Relaxed structures from a DFT study of the reaction O-AlMe2* + N2H4 → O-AlMe(NHNH2)* + CH4 (co-reactant's ligand exchange; following O-H* + AlMe3 → O-AlMe2* + CH4; the grafted Al is bonded to one O and one OH of the surface) on α-cristobalite SiO2(101) with 4.9 single silanols per nm²

They can include metastable forms and reference structures, such as a clean host or a free molecule. Learned potentials proposed many of the starting structures, and made any amorphous part.

A slab (AlC2H25N2O64Si32), relaxed in r2SCAN+rVV10 with the first 40 atoms held:
126
Lattice="12.8567 0 0 -2.0524 12.6918 0 0 0 25" pbc="T T F"
H 7.08 2.814 6
H 3.353 5.987 6
H -0.375 9.16 6
H 8.755 12.333 6
H 1.73 0.184 6.474
H 10.859 3.357 6.474
H 7.132 6.53 6.474
H 3.405 9.703 6.474
O 5.86 1.102 7.332
O 2.133 4.275 7.332
O 11.262 7.448 7.332
O 7.535 10.621 7.332
Si 6.589 2.542 7.355
Si 2.862 5.715 7.355
Si -0.866 8.888 7.355
Si 8.264 12.061 7.355
Si 2.254 0.295 7.843
O 9.267 0.518 7.774
Si 11.383 3.467 7.843
O 5.539 3.691 7.774
Si 7.656 6.64 7.843
O 1.812 6.864 7.774
Si 3.929 9.813 7.843
O 10.941 10.037 7.774
O 0 2.816 7.898
O 9.129 5.989 7.898
O 5.402 9.162 7.898
O 1.675 12.335 7.898
Si 5.232 0.017 8.345
O 2.383 1.84 8.29
Si 1.505 3.19 8.345
O 11.512 5.013 8.29
Si 10.634 6.363 8.345
O 7.785 8.186 8.29
Si 6.907 9.536 8.345
O 4.058 11.358 8.29
O 7.806 2.577 8.414
O 4.078 5.75 8.414
O 0.351 8.923 8.414
O 9.481 12.096 8.414
Si 9.109 1.722 8.844
Si 10.774 11.237 8.849
O 10.407 2.68 8.862
Si 5.378 4.89 8.852
O 6.678 5.849 8.864
Si 1.65 8.066 8.854
O 2.956 9.018 8.864
O -0.775 12.187 8.865
O 5.267 0.638 9.837
O 1.539 3.838 9.819
O 10.667 7.013 9.82
O 6.899 10.163 9.835
O 8.953 1.138 10.341
O 5.196 4.289 10.341
O 10.512 10.661 10.333
O 1.463 7.499 10.357
O 0.146 2.128 11.231
O 9.19 5.362 11.214
O 1.795 11.632 11.229
Si 4.613 0.361 11.288
Si 0.896 3.563 11.268
Si 9.998 6.763 11.261
O 5.499 8.523 11.337
Si 6.281 9.942 11.306
O 3.593 1.566 11.639
O -0.144 4.747 11.619
O 8.991 7.971 11.615
O 5.278 11.152 11.679
Si 11.081 10.827 11.839
Si 9.468 1.388 11.854
Si 5.688 4.486 11.872
Si 1.931 7.688 11.895
O -0.314 10.164 11.917
O 10.923 0.752 12.124
O 7.169 3.888 12.107
O 3.407 7.076 12.14
O 9.592 2.958 12.2
O 5.79 6.056 12.231
O -1.623 12.385 12.24
Si 8.708 4.301 12.346
O 2.039 9.238 12.338
O 5.77 0.387 12.426
Si 12.483 1.085 12.366
O 2.067 3.593 12.381
O 11.158 6.746 12.388
Si 4.958 7.424 12.401
O 7.475 9.98 12.396
Si 1.176 10.63 12.358
O 8.399 0.655 12.817
Si 3.371 2.711 12.763
O 4.658 3.692 12.833
Si -0.381 5.882 12.752
O 0.894 6.874 12.839
Si 8.776 9.095 12.761
O 10.068 10.062 12.847
Si 5.098 12.325 12.781
O -0.138 1.757 13.832
O 8.923 4.961 13.819
O 1.255 11.334 13.774
O 5.131 7.996 13.92
H 0.772 1.727 14.161
O 2.987 2.051 14.198
H 9.828 4.929 14.159
O -0.735 5.175 14.177
H 6.042 8.155 14.204
O 8.396 8.396 14.181
O 4.985 11.701 14.288
H -0.348 4.31 14.35
H 8.824 7.564 14.404
H 2.972 9.277 14.371
H 3.445 1.255 14.494
H 5.733 11.897 14.856
H 3.81 10.369 15.216
H 0.025 8.615 15.281
N 3.008 9.742 15.28
Al 1.337 10.835 15.466
H -1.034 9.909 15.796
C -0.027 9.499 15.93
H 3.888 8.087 15.971
H 4.65 0.278 16.201
N 3.262 8.797 16.342
H 2.375 8.345 16.54
C 1.761 12.38 16.597
H 2.97 0.375 16.726
H 0.019 9.142 16.964
H 2.057 12.076 17.606

A slab (AlC2H25N2O64Si32), relaxed in r2SCAN+rVV10 with the first 40 atoms held:
126
Lattice="12.8567 0 0 -2.0524 12.6918 0 0 0 25" pbc="T T F"
H 7.08 2.814 6
H 3.353 5.987 6
H -0.375 9.16 6
H 8.755 12.333 6
H 1.73 0.184 6.474
H 10.859 3.357 6.474
H 7.132 6.53 6.474
H 3.405 9.703 6.474
O 5.86 1.102 7.332
O 2.133 4.275 7.332
O 11.262 7.448 7.332
O 7.535 10.621 7.332
Si 6.589 2.542 7.355
Si 2.862 5.715 7.355
Si -0.866 8.888 7.355
Si 8.264 12.061 7.355
Si 2.254 0.295 7.843
O 9.267 0.518 7.774
Si 11.383 3.467 7.843
O 5.539 3.691 7.774
Si 7.656 6.64 7.843
O 1.812 6.864 7.774
Si 3.929 9.813 7.843
O 10.941 10.037 7.774
O 0 2.816 7.898
O 9.129 5.989 7.898
O 5.402 9.162 7.898
O 1.675 12.335 7.898
Si 5.232 0.017 8.345
O 2.383 1.84 8.29
Si 1.505 3.19 8.345
O 11.512 5.013 8.29
Si 10.634 6.363 8.345
O 7.785 8.186 8.29
Si 6.907 9.536 8.345
O 4.058 11.358 8.29
O 7.806 2.577 8.414
O 4.078 5.75 8.414
O 0.351 8.923 8.414
O 9.481 12.096 8.414
Si 10.777 11.241 8.84
Si 9.106 1.719 8.855
O 10.408 2.675 8.863
Si 5.377 4.892 8.857
O 6.681 5.846 8.864
Si 1.648 8.065 8.851
O 2.954 9.017 8.865
O -0.773 12.19 8.866
O 5.28 0.653 9.825
O 1.537 3.832 9.823
O 10.65 6.998 9.829
O 6.947 10.151 9.835
O 10.544 10.665 10.33
O 8.931 1.142 10.356
O 5.176 4.334 10.36
O 1.429 7.502 10.35
O 0.104 2.158 11.238
O 1.809 11.661 11.243
Si 4.63 0.391 11.274
Si 0.889 3.573 11.271
O 9.24 5.33 11.279
Si 10.007 6.753 11.285
O 5.501 8.517 11.306
Si 6.311 9.92 11.295
O 3.598 1.588 11.603
O -0.126 4.779 11.623
O 8.99 7.956 11.64
O 5.308 11.14 11.62
Si -1.752 10.867 11.827
Si 9.424 1.343 11.888
Si 5.667 4.514 11.896
Si 1.948 7.694 11.871
O 3.413 7.052 12.042
O -0.29 10.204 11.976
O 10.902 0.733 12.113
O 7.145 3.901 12.086
O -1.618 12.422 12.233
O 9.531 2.908 12.269
O 5.771 6.07 12.319
O 2.069 9.245 12.3
O 5.786 0.406 12.405
Si 12.448 1.105 12.366
O 2.054 3.585 12.391
Si 8.682 4.277 12.388
O 11.193 6.791 12.39
Si 4.941 7.45 12.397
O 7.484 9.928 12.413
Si 1.234 10.64 12.364
O 8.39 0.555 12.85
Si 3.366 2.707 12.752
O 4.637 3.701 12.846
Si -0.358 5.91 12.754
Si 8.821 9.096 12.782
O 10.112 10.078 12.839
Si 5.067 12.253 12.775
O 0.907 6.922 12.854
O -0.19 1.767 13.837
O 1.323 11.294 13.815
O 8.816 4.929 13.867
O 5.147 8.036 13.895
H -0.8 9.261 14.003
H 5.01 8.974 14.071
H 3.304 1.048 14.249
H 0.703 1.704 14.204
O 3.017 1.965 14.16
H 9.704 5.011 14.234
O -0.694 5.234 14.194
O 4.856 11.489 14.195
O 8.75 8.451 14.269
H -0.336 4.359 14.38
H 8.07 7.79 14.437
H 3.961 11.476 14.55
H 0.154 8.297 14.908
N -0.396 9.154 14.937
Al 0.809 10.725 15.42
H 10.628 8.511 15.47
H -1.32 12.194 15.611
H 2.883 9.225 15.76
N -1.435 8.952 15.929
H 11.113 9.879 16.202
C -0.423 12.025 16.221
H 2.11 0.312 16.329
C 2.322 9.936 16.379
H 3.043 10.679 16.738
H -0.763 11.756 17.225
H 1.999 9.385 17.268

A slab (AlC2H25N2O64Si32), relaxed in r2SCAN+rVV10 with the first 40 atoms held:
126
Lattice="12.8567 0 0 -2.0524 12.6918 0 0 0 25" pbc="T T F"
H 7.08 2.814 6
H 3.353 5.987 6
H -0.375 9.16 6
H 8.755 12.333 6
H 1.73 0.184 6.474
H 10.859 3.357 6.474
H 7.132 6.53 6.474
H 3.405 9.703 6.474
O 5.86 1.102 7.332
O 2.133 4.275 7.332
O 11.262 7.448 7.332
O 7.535 10.621 7.332
Si 6.589 2.542 7.355
Si 2.862 5.715 7.355
Si -0.866 8.888 7.355
Si 8.264 12.061 7.355
Si 2.254 0.295 7.843
O 9.267 0.518 7.774
Si 11.383 3.467 7.843
O 5.539 3.691 7.774
Si 7.656 6.64 7.843
O 1.812 6.864 7.774
Si 3.929 9.813 7.843
O 10.941 10.037 7.774
O 0 2.816 7.898
O 9.129 5.989 7.898
O 5.402 9.162 7.898
O 1.675 12.335 7.898
Si 5.232 0.017 8.345
O 2.383 1.84 8.29
Si 1.505 3.19 8.345
O 11.512 5.013 8.29
Si 10.634 6.363 8.345
O 7.785 8.186 8.29
Si 6.907 9.536 8.345
O 4.058 11.358 8.29
O 7.806 2.577 8.414
O 4.078 5.75 8.414
O 0.351 8.923 8.414
O 9.481 12.096 8.414
Si 9.108 1.72 8.847
Si 10.774 11.237 8.847
O 10.407 2.679 8.862
Si 5.378 4.89 8.853
O 6.678 5.848 8.864
Si 1.652 8.067 8.855
O 2.955 9.019 8.863
O -0.775 12.187 8.865
O 5.275 0.645 9.831
O 1.532 3.832 9.824
O 10.653 7.01 9.823
O 6.911 10.164 9.832
O 8.945 1.135 10.343
O 5.192 4.295 10.344
O 10.511 10.661 10.329
O 1.477 7.508 10.364
O 0.104 2.157 11.245
O 9.184 5.365 11.236
O 1.762 11.659 11.21
Si 4.598 0.378 11.27
Si 0.881 3.578 11.273
Si 9.986 6.77 11.268
O 5.483 8.529 11.313
Si 6.266 9.947 11.29
O 3.585 1.594 11.599
O -0.136 4.784 11.619
O 8.979 7.981 11.621
O 5.261 11.164 11.63
Si 11.067 10.845 11.837
Si 9.441 1.376 11.864
Si 5.673 4.498 11.879
Si 1.93 7.721 11.904
O -0.33 10.182 11.936
O 10.899 0.749 12.139
O 7.152 3.902 12.124
O 9.56 2.946 12.21
O 5.772 6.069 12.234
O 3.402 7.116 12.187
O -1.636 12.406 12.223
O 2.029 9.275 12.332
O 5.743 0.389 12.42
Si 12.457 1.098 12.372
O 2.047 3.591 12.395
Si 8.694 4.301 12.363
O 11.151 6.769 12.391
Si 4.961 7.45 12.408
O 7.444 9.982 12.399
Si 1.164 10.661 12.352
O 8.372 0.628 12.82
Si 3.36 2.71 12.751
O 4.634 3.707 12.834
Si -0.383 5.913 12.755
O 0.886 6.915 12.848
Si 8.759 9.114 12.758
O 10.043 10.089 12.84
Si 5.062 12.307 12.763
O -0.157 1.749 13.845
O 8.916 4.95 13.839
O 1.259 11.378 13.766
O 5.202 8.046 13.91
H 0.756 1.72 14.166
O 3.009 1.986 14.165
H 9.823 4.926 14.171
O -0.74 5.206 14.178
H 6.133 8.126 14.164
O 8.384 8.429 14.19
O 4.888 11.628 14.239
H 3.393 1.116 14.33
H -0.314 4.368 14.384
H 8.877 7.648 14.461
H 3.494 9.943 14.543
H 5.692 11.579 14.762
H 2.577 8.635 14.894
H -0.349 8.766 14.856
N 2.859 9.548 15.242
Al 1.225 10.724 15.413
C -0.286 9.5 15.669
H -1.243 10.033 15.672
H 4.466 8.937 16.267
H 2.69 12.599 16.433
N 3.548 9.313 16.487
H -0.233 8.936 16.605
C 1.745 12.111 16.7
H 3.048 0.216 16.757
H 3.674 10.223 16.918
H 1.852 11.738 17.724

A slab (AlC2H25N2O64Si32), relaxed in r2SCAN+rVV10 with the first 40 atoms held:
126
Lattice="12.8567 0 0 -2.0524 12.6918 0 0 0 25" pbc="T T F"
H 7.08 2.814 6
H 3.353 5.987 6
H -0.375 9.16 6
H 8.755 12.333 6
H 1.73 0.184 6.474
H 10.859 3.357 6.474
H 7.132 6.53 6.474
H 3.405 9.703 6.474
O 5.86 1.102 7.332
O 2.133 4.275 7.332
O 11.262 7.448 7.332
O 7.535 10.621 7.332
Si 6.589 2.542 7.355
Si 2.862 5.715 7.355
Si -0.866 8.888 7.355
Si 8.264 12.061 7.355
Si 2.254 0.294 7.843
O 9.266 0.518 7.774
Si 11.383 3.467 7.843
O 5.539 3.691 7.774
Si 7.656 6.64 7.843
O 1.812 6.864 7.774
Si 3.929 9.813 7.843
O 10.942 10.037 7.774
O 0 2.816 7.898
O 9.129 5.989 7.898
O 5.402 9.162 7.898
O 1.675 12.335 7.898
Si 5.232 0.017 8.345
O 2.383 1.84 8.29
Si 1.505 3.19 8.345
O 11.512 5.013 8.29
Si 10.634 6.363 8.345
O 7.785 8.186 8.29
Si 6.907 9.536 8.345
O 4.058 11.358 8.29
O 7.806 2.577 8.414
O 4.078 5.75 8.414
O 0.351 8.923 8.414
O 9.48 12.096 8.414
Si 1.647 8.064 8.847
Si 10.775 11.24 8.839
Si 9.108 1.719 8.855
O 10.408 2.677 8.862
Si 5.377 4.893 8.859
O 6.682 5.846 8.864
O 2.954 9.014 8.867
O -0.774 12.188 8.867
O 5.274 0.632 9.836
O 1.542 3.837 9.822
O 10.659 7.007 9.824
O 6.946 10.152 9.836
O 1.419 7.47 10.332
O 10.525 10.652 10.319
O 8.948 1.144 10.355
O 5.182 4.353 10.372
O 0.137 2.144 11.236
Si 4.662 0.384 11.308
Si 0.906 3.566 11.274
O 9.246 5.33 11.254
Si 10.017 6.749 11.276
O 5.554 8.485 11.304
Si 6.33 9.909 11.304
O 1.814 11.671 11.31
O 3.643 1.596 11.64
O -0.12 4.76 11.639
O 8.999 7.947 11.643
O 5.315 11.11 11.652
Si 1.945 7.676 11.845
Si -1.735 10.847 11.803
Si 9.449 1.353 11.884
Si 5.68 4.528 11.906
O -0.282 10.164 11.908
O 3.41 7.018 12.013
O 10.927 0.741 12.114
O 7.159 3.916 12.091
O 2.09 9.226 12.242
O -1.594 12.402 12.202
O 9.554 2.921 12.259
O 5.835 0.403 12.418
Si 12.48 1.086 12.359
O 2.075 3.587 12.39
Si 8.7 4.284 12.375
O 5.777 6.081 12.353
O 11.199 6.777 12.383
Si 4.923 7.453 12.377
O 7.513 9.926 12.413
Si 1.224 10.598 12.371
O 8.413 0.577 12.841
Si 3.388 2.72 12.772
Si -0.351 5.904 12.755
O 0.916 6.911 12.845
Si 8.845 9.091 12.779
O 10.133 10.075 12.836
Si 5.11 12.243 12.8
O 4.655 3.721 12.865
O -0.135 1.723 13.838
O 8.851 4.958 13.847
O 5.038 8.22 13.811
O 1.23 11.15 13.859
H -0.988 9.341 14.124
H 0.778 1.703 14.158
O 3.005 2.022 14.193
H 9.743 5.012 14.21
O -0.697 5.255 14.208
O 4.933 11.549 14.248
O 8.788 8.445 14.269
H 4.982 10.587 14.271
H 3.435 1.192 14.424
H -0.29 4.415 14.441
H 8.252 7.656 14.396
H 4.415 8.009 14.516
H -0.246 8.199 15.023
H 2.443 8.292 15.006
N -0.586 9.158 15.047
Al 1.021 10.375 15.429
H 10.362 8.945 15.643
C 2.428 9.045 15.806
H 3.414 9.518 15.856
N 11.248 9.207 16.071
H 11.178 10.177 16.359
H -0.46 12.267 16.402
H 2.282 8.508 16.748
C 0.398 11.679 16.75
H 1.191 12.405 16.961
H 0.124 11.243 17.714

A slab (AlC2H21O64Si32), relaxed in r2SCAN+rVV10 with the first 40 atoms held:
120
Lattice="12.8567 0 0 -2.0524 12.6918 0 0 0 25" pbc="T T F"
H 7.08 2.814 6
H 3.353 5.987 6
H -0.375 9.16 6
H 8.755 12.333 6
H 1.73 0.184 6.474
H 10.859 3.357 6.474
H 7.132 6.53 6.474
H 3.405 9.703 6.474
O 5.86 1.102 7.332
O 2.133 4.275 7.332
O 11.262 7.448 7.332
O 7.535 10.621 7.332
Si 6.589 2.542 7.355
Si 2.862 5.715 7.355
Si -0.866 8.888 7.355
Si 8.264 12.061 7.355
Si 2.254 0.294 7.843
O 9.266 0.518 7.774
Si 11.383 3.467 7.843
O 5.539 3.691 7.774
Si 7.656 6.64 7.843
O 1.812 6.864 7.774
Si 3.929 9.813 7.843
O 10.942 10.037 7.774
O 0 2.816 7.898
O 9.129 5.989 7.898
O 5.402 9.162 7.898
O 1.675 12.335 7.898
Si 5.232 0.017 8.345
O 2.383 1.84 8.29
Si 1.505 3.19 8.345
O 11.512 5.013 8.29
Si 10.634 6.363 8.345
O 7.785 8.186 8.29
Si 6.907 9.536 8.345
O 4.058 11.358 8.29
O 7.806 2.577 8.414
O 4.078 5.75 8.414
O 0.351 8.923 8.414
O 9.48 12.096 8.414
Si 9.105 1.718 8.856
O 10.406 2.674 8.866
Si 5.378 4.894 8.856
O 6.681 5.848 8.863
Si 1.65 8.065 8.853
O 2.953 9.02 8.862
Si 10.782 11.237 8.856
O -0.778 12.198 8.861
O 5.226 0.667 9.824
O 1.508 3.837 9.82
O 10.64 7.001 9.826
O 6.953 10.191 9.814
O 1.457 7.48 10.344
O 8.913 1.143 10.36
O 5.193 4.349 10.367
O 10.612 10.653 10.353
O 5.457 8.524 11.182
Si 6.253 9.932 11.232
O 1.675 11.739 11.245
Si 4.527 0.447 11.261
O 0.019 2.21 11.251
Si 0.817 3.621 11.256
O 9.184 5.355 11.268
Si 9.965 6.777 11.27
O 5.218 11.14 11.532
O 3.561 1.688 11.614
O -0.188 4.844 11.576
O 8.947 7.99 11.593
Si 9.371 1.353 11.902
Si 5.644 4.573 11.909
Si 1.915 7.736 11.879
Si 11.069 10.887 11.894
O 3.39 7.131 12.143
O 10.841 0.763 12.179
O 7.108 3.962 12.183
O 2.038 9.303 12.208
O -0.328 10.288 12.201
O -1.692 12.463 12.226
O 9.453 2.916 12.281
O 5.763 6.141 12.291
O 5.724 0.45 12.369
Si 12.395 1.147 12.387
O 1.975 3.652 12.382
Si 8.662 4.318 12.408
O 11.122 6.816 12.4
Si 4.933 7.521 12.354
O 7.383 9.968 12.385
Si 1.228 10.694 12.428
Si -0.406 5.956 12.738
Si 8.72 9.118 12.739
Si 4.98 12.263 12.658
O 8.313 0.529 12.834
Si 3.302 2.811 12.759
O 4.578 3.803 12.85
O 0.864 6.951 12.828
O 9.982 10.12 12.824
O 5.177 8.298 13.776
O 1.6 11.344 13.828
O -0.206 1.806 13.852
O 8.916 4.986 13.87
O 4.584 11.406 14.049
H 4.926 10.493 14.086
H 0.706 1.768 14.175
O 2.91 2.138 14.181
H 9.829 4.957 14.189
O -0.757 5.228 14.152
H 6.06 8.193 14.159
O 8.357 8.41 14.16
H -0.312 4.4 14.36
H 8.794 7.581 14.379
H 3.532 1.551 14.629
Al 2.845 11.449 15.059
H 5.39 1.332 15.23
H 2.974 8.913 15.479
C 5.047 0.528 15.893
C 3.047 9.812 16.099
H 4.143 0.876 16.407
H 3.997 9.751 16.638
H 5.81 0.468 16.678
H 2.259 9.733 16.854

A slab (AlCH21N2O64Si32), relaxed in r2SCAN+rVV10 with the first 40 atoms held:
121
Lattice="12.8567 0 0 -2.0524 12.6918 0 0 0 25" pbc="T T F"
H 7.08 2.814 6
H 3.353 5.987 6
H -0.375 9.16 6
H 8.755 12.333 6
H 1.73 0.184 6.474
H 10.859 3.357 6.474
H 7.132 6.53 6.474
H 3.405 9.703 6.474
O 5.86 1.102 7.332
O 2.133 4.275 7.332
O 11.262 7.448 7.332
O 7.535 10.621 7.332
Si 6.589 2.542 7.355
Si 2.862 5.715 7.355
Si -0.866 8.888 7.355
Si 8.264 12.061 7.355
Si 2.254 0.295 7.843
O 9.267 0.518 7.774
Si 11.383 3.467 7.843
O 5.539 3.691 7.774
Si 7.656 6.64 7.843
O 1.812 6.864 7.774
Si 3.929 9.813 7.843
O 10.941 10.037 7.774
O 0 2.816 7.898
O 9.129 5.989 7.898
O 5.402 9.162 7.898
O 1.675 12.335 7.898
Si 5.232 0.017 8.345
O 2.383 1.84 8.29
Si 1.505 3.19 8.345
O 11.512 5.013 8.29
Si 10.634 6.363 8.345
O 7.785 8.186 8.29
Si 6.907 9.536 8.345
O 4.058 11.358 8.29
O 7.806 2.577 8.414
O 4.078 5.75 8.414
O 0.351 8.923 8.414
O 9.481 12.096 8.414
Si 1.644 8.064 8.844
Si 9.104 1.716 8.857
O 10.407 2.673 8.865
Si 5.381 4.897 8.85
O 6.682 5.852 8.864
O 2.954 9.011 8.867
Si 10.783 11.237 8.853
O -0.777 12.198 8.862
O 5.231 0.661 9.815
O 1.555 3.817 9.833
O 10.663 7.001 9.824
O 6.915 10.185 9.829
O 1.383 7.458 10.316
O 10.613 10.653 10.349
O 8.913 1.141 10.359
O 5.215 4.364 10.368
Si 4.559 0.386 11.25
O 0.119 2.13 11.232
O 9.258 5.298 11.241
O 1.714 11.669 11.24
Si 0.901 3.546 11.279
Si 10.016 6.733 11.27
O 5.447 8.583 11.262
Si 6.286 9.986 11.302
O 3.586 1.628 11.597
O -0.129 4.745 11.616
O 8.981 7.913 11.629
O 5.328 11.204 11.719
Si 1.917 7.655 11.825
Si 9.419 1.309 11.888
Si 5.678 4.573 11.903
O 3.39 6.997 11.949
Si -1.747 10.836 11.883
O 10.905 0.725 12.093
O -0.288 10.202 12.131
O 7.15 3.967 12.178
O 2.089 9.211 12.196
O 5.739 0.387 12.34
O 9.495 2.875 12.295
O 5.767 6.14 12.331
Si 4.881 7.492 12.301
O -1.624 12.403 12.265
Si 12.451 1.085 12.359
O 2.035 3.552 12.436
Si 8.717 4.284 12.386
O 11.187 6.747 12.386
O 7.464 9.898 12.407
Si 1.261 10.601 12.392
Si -0.358 5.879 12.749
Si 3.388 2.725 12.778
O 4.644 3.757 12.836
O 0.918 6.872 12.833
Si 8.792 9.051 12.776
O 10.044 10.072 12.822
O 8.426 0.507 12.883
Si 4.99 12.315 12.923
O 4.935 8.294 13.739
O -0.208 1.769 13.831
H 4.711 10.151 13.819
O 1.593 11.19 13.833
O 8.947 4.969 13.851
O 4.51 11.082 14.056
H 0.671 1.661 14.215
O 3.179 2.025 14.217
H 9.866 5.007 14.153
O -0.709 5.162 14.172
O 8.615 8.355 14.227
H 6.652 1.737 14.273
H -0.355 4.275 14.307
H 8.613 7.393 14.251
H 3.925 1.455 14.54
N 6.648 0.774 14.609
H 4.848 7.801 14.558
Al 2.88 11.352 14.981
N 5.371 0.472 15.231
H 7.415 0.683 15.272
H 5.367 0.875 16.161
H 2.595 9.131 16.2
C 2.797 10.16 16.514
H 3.719 10.15 17.102
H 1.987 10.428 17.198

A slab (AlCH21N2O64Si32), relaxed in r2SCAN+rVV10 with the first 40 atoms held:
121
Lattice="12.8567 0 0 -2.0524 12.6918 0 0 0 25" pbc="T T F"
H 7.08 2.814 6
H 3.353 5.987 6
H -0.375 9.16 6
H 8.755 12.333 6
H 1.73 0.184 6.474
H 10.859 3.357 6.474
H 7.132 6.53 6.474
H 3.405 9.703 6.474
O 5.86 1.102 7.332
O 2.133 4.275 7.332
O 11.262 7.448 7.332
O 7.535 10.621 7.332
Si 6.589 2.542 7.355
Si 2.862 5.715 7.355
Si -0.866 8.888 7.355
Si 8.264 12.061 7.355
Si 2.254 0.295 7.843
O 9.267 0.518 7.774
Si 11.383 3.467 7.843
O 5.539 3.691 7.774
Si 7.656 6.64 7.843
O 1.812 6.864 7.774
Si 3.929 9.813 7.843
O 10.941 10.037 7.774
O 0 2.816 7.898
O 9.129 5.989 7.898
O 5.402 9.162 7.898
O 1.675 12.335 7.898
Si 5.232 0.017 8.345
O 2.383 1.84 8.29
Si 1.505 3.19 8.345
O 11.512 5.013 8.29
Si 10.634 6.363 8.345
O 7.785 8.186 8.29
Si 6.907 9.536 8.345
O 4.058 11.358 8.29
O 7.806 2.577 8.414
O 4.078 5.75 8.414
O 0.351 8.923 8.414
O 9.481 12.096 8.414
Si 5.382 4.896 8.849
Si 1.649 8.065 8.847
Si 9.104 1.715 8.855
O 10.406 2.674 8.865
O 6.682 5.852 8.862
O 2.952 9.017 8.864
Si 10.781 11.237 8.855
O -0.778 12.196 8.863
O 5.222 0.661 9.814
O 1.541 3.814 9.836
O 10.656 6.998 9.826
O 6.904 10.221 9.811
O 1.44 7.461 10.33
O 10.601 10.649 10.35
O 8.911 1.13 10.352
O 5.224 4.349 10.361
Si 4.53 0.42 11.246
O 5.436 8.59 11.197
O 0.093 2.153 11.258
Si 0.882 3.568 11.286
O 9.238 5.31 11.254
Si 9.998 6.743 11.27
Si 6.237 10.013 11.264
O 1.65 11.723 11.252
O 3.583 1.687 11.576
O -0.135 4.782 11.613
O 8.964 7.932 11.612
O 5.267 11.215 11.698
Si 9.403 1.304 11.884
Si 5.682 4.59 11.894
Si 1.93 7.703 11.853
Si 11.082 10.837 11.888
O 10.887 0.723 12.108
O 3.406 7.086 12.082
O 7.142 3.969 12.201
O 2.073 9.269 12.183
O -0.318 10.208 12.154
O 5.704 0.407 12.344
O 9.481 2.872 12.277
O 5.801 6.167 12.257
Si 4.933 7.529 12.31
O -1.652 12.405 12.262
Si 12.431 1.092 12.374
O 2.015 3.581 12.444
Si 8.711 4.282 12.396
O 11.162 6.771 12.393
O 7.42 9.943 12.37
Si 1.225 10.641 12.401
Si -0.366 5.918 12.745
Si 8.731 9.078 12.735
Si 3.38 2.767 12.773
O 4.625 3.812 12.833
O 0.898 6.922 12.829
O 10.009 10.062 12.825
O 8.402 0.497 12.867
Si 4.953 12.324 12.915
O 5.102 8.283 13.767
H 4.673 10.155 13.808
O 1.558 11.222 13.845
O -0.223 1.75 13.854
O 8.975 4.942 13.865
O 4.473 11.086 14.047
H 5.994 8.248 14.144
H 0.662 1.653 14.227
O 3.182 2.046 14.202
H 9.9 4.951 14.153
O -0.719 5.208 14.172
O 8.36 8.378 14.162
H 6.659 1.742 14.268
H 8.756 7.52 14.348
H -0.288 4.368 14.362
H 3.932 1.48 14.525
N 6.639 0.778 14.599
Al 2.85 11.374 14.992
N 5.359 0.494 15.222
H 7.406 0.671 15.26
H 5.362 0.9 16.152
H 2.752 9.156 16.232
C 2.756 10.207 16.538
H 1.838 10.362 17.112
H 3.594 10.336 17.229
